Relaxed structures from a DFT study of interstitial H in amorphous In-Ga-Zn oxide (In:Ga:Zn = 4:1:1)

They can include metastable forms and reference structures, such as a clean host or a free molecule. Learned potentials proposed many of the starting structures, and made any amorphous part.

A periodic cell (Ga12HIn48O102Zn12, charge -1), relaxed in HSE06:
175
Lattice="13.1745 0 0 0 13.1745 0 0 0 13.1745" pbc="T T T"
O 6.937 9.426 0.028
In 7.7 0.284 0.163
In 9.987 3.425 0.204
Zn 3.683 8.68 0.321
O 8.136 6.814 0.381
In 5.618 11.034 0.356
O 1.198 12.719 0.434
Ga 2.911 0.169 0.508
Ga 10.961 7.008 0.564
O 1.305 3.459 0.682
O 4.935 7.091 0.838
O 12.789 7.134 0.776
Ga 6.65 7.834 0.864
Ga 10.728 10.738 0.916
O 6.236 1.654 1.052
O 2.056 9.722 1.127
O 12.598 10.377 1.124
In 0.924 5.476 1.202
O 9.007 1.645 1.306
Zn 13.022 2.489 1.291
H 11.699 4.784 1.308
O 3.451 1.703 1.414
O 4.033 12.182 1.432
O 3.334 4.905 1.515
O 11.219 12.467 1.48
O 7.022 12.201 1.727
O 6.71 4.842 1.798
O 12.253 4.419 2.024
O 4.705 9.711 1.967
In 7.515 2.978 2.112
O 9.402 4.205 2.108
In 0.406 8.659 2.051
In 0.047 12.346 2.108
Zn 5.362 0.294 2.227
Ga 2.959 3.216 2.314
O 10.223 7.086 2.278
O 9.744 10.141 2.377
O 1.474 6.882 2.544
Ga 3.139 10.695 2.54
In 10.467 0.844 2.557
In 4.991 5.527 2.591
In 8.328 6.12 2.576
O 12.69 1.194 2.67
O 7.055 7.864 2.663
Zn 8.342 11.438 2.991
O 1.766 11.98 3.193
Ga 10.351 8.643 3.292
O 4.509 3.583 3.488
O 1.635 3.217 3.594
O 12.179 8.8 3.621
In 10.902 4.247 3.67
O 4.506 7.239 3.709
In 5.734 9.135 3.671
Ga 2.615 7.378 3.81
O 2.206 9.162 3.759
O 9.521 12.81 4.046
O 4.85 0.615 4.062
O 10.469 2.256 4.1
O 7.215 2.384 4.064
O 7.028 10.758 4.319
O 4.06 11.111 4.33
Ga 5.398 2.36 4.544
In 0.032 1.945 4.551
O 9.338 8.407 4.782
In 2.843 12.91 4.77
O 12.706 3.933 5.048
O 2.683 6.11 5.106
O 10.244 5.373 5.203
In 8.839 1.501 5.252
In 1.603 4.413 5.373
In 7.99 4.976 5.354
Zn 2.466 10.054 5.415
In 5.779 12.153 5.438
Zn 12.522 8.714 5.494
O 12.531 0.239 5.553
O 1.764 1.306 5.732
In 4.744 6.662 5.745
O 6.089 8.444 5.69
In 10.841 12.185 5.659
In 8.009 9.6 5.869
O 6.021 5.18 6.139
O 7.225 0.392 6.203
Zn 9.82 7.154 6.245
O 11.784 10.417 6.286
O 1.641 11.7 6.302
O 5.163 2.478 6.356
Zn 11.874 5.229 6.362
O 8.404 3.171 6.547
O 4.183 13.039 6.528
O 11.757 7.285 6.578
O 9.265 11.109 6.592
O 1.095 8.805 6.66
O 9.894 0.519 6.881
O 3.745 9.89 6.923
O 2.672 3.771 7.004
Ga 0.544 0.449 7.091
O 6.614 10.895 7.198
In 3.405 1.874 7.338
O 0.621 5.432 7.342
O 8.541 5.904 7.366
O 3.713 7.224 7.402
In 6.796 2.162 7.534
O 9.027 8.602 7.519
In 0.259 10.562 7.582
In 5.545 9.129 7.691
In 3.2 11.784 7.817
In 8.15 12.441 7.791
O 12.779 1.975 7.857
Ga 2.607 8.645 7.942
Zn 6.327 5.435 8.026
O 11.346 4.79 8.181
In 10.327 10.084 8.223
O 2.049 0.467 8.316
In 2.689 5.484 8.259
In 12.902 7.236 8.293
O 12.69 12.431 8.263
In 9.355 4.269 8.363
In 11.042 0.984 8.526
O 6.461 7.392 8.527
In 13.127 3.83 8.747
O 12.196 9.305 8.843
O 2.005 10.251 8.854
O 6.983 3.705 9.013
O 7.12 0.671 9.056
O 1.722 7.363 9.079
O 9.666 2.417 9.241
O 4.593 5.344 9.166
In 8.524 7.441 9.166
O 9.735 11.944 9.186
O 4.164 1.903 9.374
O 4.441 9.028 9.485
O 4.132 12.168 9.674
O 1.69 4.383 9.771
O 9.315 5.693 10.148
O 9.742 9.074 10.179
Zn 13.046 12.207 10.181
In 5.122 3.658 10.281
In 5.274 7.249 10.324
In 2.523 0.624 10.375
O 12.432 6.915 10.39
In 5.55 0.253 10.524
O 11.679 0.559 10.526
In 8.131 2.191 10.592
In 3.281 10.438 10.563
O 12.238 3.711 10.709
Zn 11.211 5.411 10.894
O 7.426 7.684 10.999
In 11.808 8.969 10.985
O 1.624 11.91 10.991
In 1.413 7.21 11.139
In 10.189 12.258 11.218
O 1.004 1.784 11.273
O 6.158 2.103 11.346
Ga 12.327 2.026 11.424
O 11.998 11.093 11.416
O 5.834 5.463 11.519
O 0.714 9.061 11.611
In 1.72 3.673 11.733
O 3.557 7.404 11.656
O 8.959 0.663 11.75
In 7.911 5.676 11.837
O 3.825 3.649 12.014
O 3.747 0.63 12.082
O 8.444 3.67 12.089
In 8.667 9.107 12.074
O 6.396 12.357 12.092
O 1.721 5.67 12.438
O 4.023 10.24 12.401
In 4.028 5.634 12.746
In 0.869 10.799 12.702
O 10.604 8.549 12.782
O 9.454 11.048 12.76
O 10.784 5.375 12.876
Zn 4.8 2.173 12.969
O 11.639 2.209 13.124

A periodic cell (Ga12In48O102Zn12), relaxed in r2SCAN:
174
Lattice="13.1745 0 0 0 13.1745 0 0 0 13.1745" pbc="T T T"
O 6.963 9.428 0.063
In 7.76 0.329 0.212
In 10.305 3.763 0.244
Zn 3.705 8.666 0.295
In 5.649 11.058 0.354
O 1.206 12.727 0.419
Ga 2.911 0.183 0.492
O 7.958 6.651 0.541
Ga 11.011 7.151 0.48
O 12.828 7.224 0.636
O 1.374 3.407 0.779
Ga 10.739 10.694 0.831
O 4.982 7.016 0.942
Ga 6.632 7.874 0.953
O 6.26 1.823 1.114
O 2.101 9.724 1.109
O 12.632 10.355 1.122
In 0.643 5.414 1.193
Zn 12.996 2.49 1.321
O 8.985 1.615 1.421
O 4.052 12.195 1.407
O 11.238 12.449 1.378
O 3.494 1.664 1.46
O 3.488 4.824 1.511
O 12.067 4.284 1.799
O 6.986 12.258 1.758
O 4.723 9.687 1.899
O 9.297 4.318 2.003
In 0.462 8.663 2.062
In 0.049 12.311 2.095
Zn 5.333 0.382 2.194
In 7.612 3.046 2.175
O 10.355 7.22 2.213
Ga 2.887 3.203 2.279
O 9.753 10.204 2.352
Ga 3.181 10.736 2.45
In 10.514 0.82 2.51
O 1.398 6.773 2.531
In 8.508 6.33 2.607
O 12.7 1.145 2.675
In 4.996 5.527 2.7
O 7.102 7.962 2.747
Zn 8.336 11.459 2.958
O 6.93 4.976 3.116
O 1.81 11.966 3.163
Ga 10.411 8.756 3.285
In 10.898 4.291 3.525
O 1.544 3.206 3.589
O 4.404 3.546 3.564
O 12.222 8.864 3.626
O 4.445 7.313 3.717
In 5.672 9.202 3.697
Ga 2.542 7.315 3.793
O 2.08 9.084 3.775
O 9.55 12.803 4.03
O 4.881 0.594 4.06
O 10.513 2.291 4.085
O 7.246 2.517 4.196
O 7.053 10.773 4.313
O 4.104 11.008 4.266
O 9.497 5.509 4.508
In 13.08 1.982 4.555
Ga 5.367 2.351 4.56
O 9.349 8.386 4.717
In 2.812 12.917 4.756
O 12.596 4.071 4.982
O 2.681 6.071 5.108
In 8.884 1.415 5.237
In 7.766 4.615 5.328
Zn 2.56 10.032 5.337
In 1.647 4.346 5.354
In 5.802 12.151 5.414
O 12.538 0.225 5.55
Zn 12.534 8.643 5.479
In 10.867 12.134 5.632
O 1.736 1.336 5.728
In 4.718 6.703 5.729
O 6.11 8.426 5.703
In 8.017 9.563 5.837
O 5.944 5.152 6.101
Zn 9.712 7.029 6.134
O 7.24 0.357 6.2
O 1.688 11.622 6.235
O 11.794 10.354 6.257
O 5.189 2.468 6.383
Zn 12.012 5.214 6.409
O 11.675 7.147 6.455
O 4.175 13.018 6.486
O 8.446 3.039 6.587
O 9.27 11.072 6.567
O 1.004 8.653 6.772
O 9.918 0.467 6.862
O 3.74 9.834 6.897
O 2.663 3.754 7.037
Ga 0.537 0.496 7.094
O 8.505 5.788 7.155
O 6.616 10.874 7.205
In 3.421 1.86 7.343
O 0.636 5.433 7.374
O 3.734 7.196 7.423
O 9.057 8.534 7.474
In 0.285 10.56 7.531
In 6.795 2.072 7.592
In 5.562 9.105 7.706
O 12.764 2.002 7.829
In 3.223 11.757 7.804
In 8.158 12.395 7.801
Zn 6.341 5.434 7.996
Ga 2.636 8.615 7.988
O 11.319 4.72 8.124
In 12.969 7.308 8.211
In 10.339 10.065 8.179
O 12.71 12.429 8.231
O 2.058 0.452 8.297
In 9.308 4.224 8.313
In 2.709 5.471 8.298
In 11.03 0.958 8.518
O 6.497 7.363 8.552
In 13.132 3.826 8.796
O 12.207 9.313 8.811
O 2.008 10.249 8.833
O 7.011 3.716 8.975
O 7.151 0.615 9.087
O 1.777 7.333 9.136
O 4.631 5.349 9.182
In 8.544 7.466 9.169
O 9.785 11.949 9.168
O 9.68 2.401 9.257
O 4.223 1.891 9.373
O 4.416 8.978 9.485
O 4.148 12.159 9.672
O 1.701 4.379 9.815
O 9.275 5.666 10.013
O 9.761 9.095 10.155
Zn 13.071 12.215 10.151
In 5.182 3.669 10.299
O 12.432 6.948 10.328
In 2.548 0.629 10.366
In 5.299 7.219 10.367
In 5.58 0.263 10.54
O 11.72 0.56 10.501
In 3.26 10.425 10.568
In 8.219 2.257 10.701
O 12.199 3.757 10.748
Zn 11.175 5.476 10.713
In 11.845 9.004 10.944
O 1.636 11.925 10.974
O 7.501 7.69 11.053
O 1 1.796 11.248
In 1.393 7.168 11.188
In 10.216 12.298 11.216
Ga 12.319 2.036 11.418
O 6.217 2.13 11.379
O 12.024 11.11 11.418
O 0.777 9.089 11.539
O 5.9 5.453 11.561
O 3.572 7.398 11.739
O 9.007 0.687 11.781
In 1.752 3.648 11.786
In 8.039 5.694 11.87
O 3.853 3.64 12.015
In 8.65 9.241 12.024
O 3.774 0.666 12.085
O 6.437 12.407 12.129
O 8.59 3.697 12.208
O 4.077 10.232 12.38
O 1.682 5.631 12.509
O 10.511 5.729 12.599
In 0.87 10.808 12.687
In 4.041 5.619 12.794
O 10.614 8.777 12.833
O 9.387 11.143 12.753
Zn 4.829 2.205 12.988
O 11.643 2.192 13.111
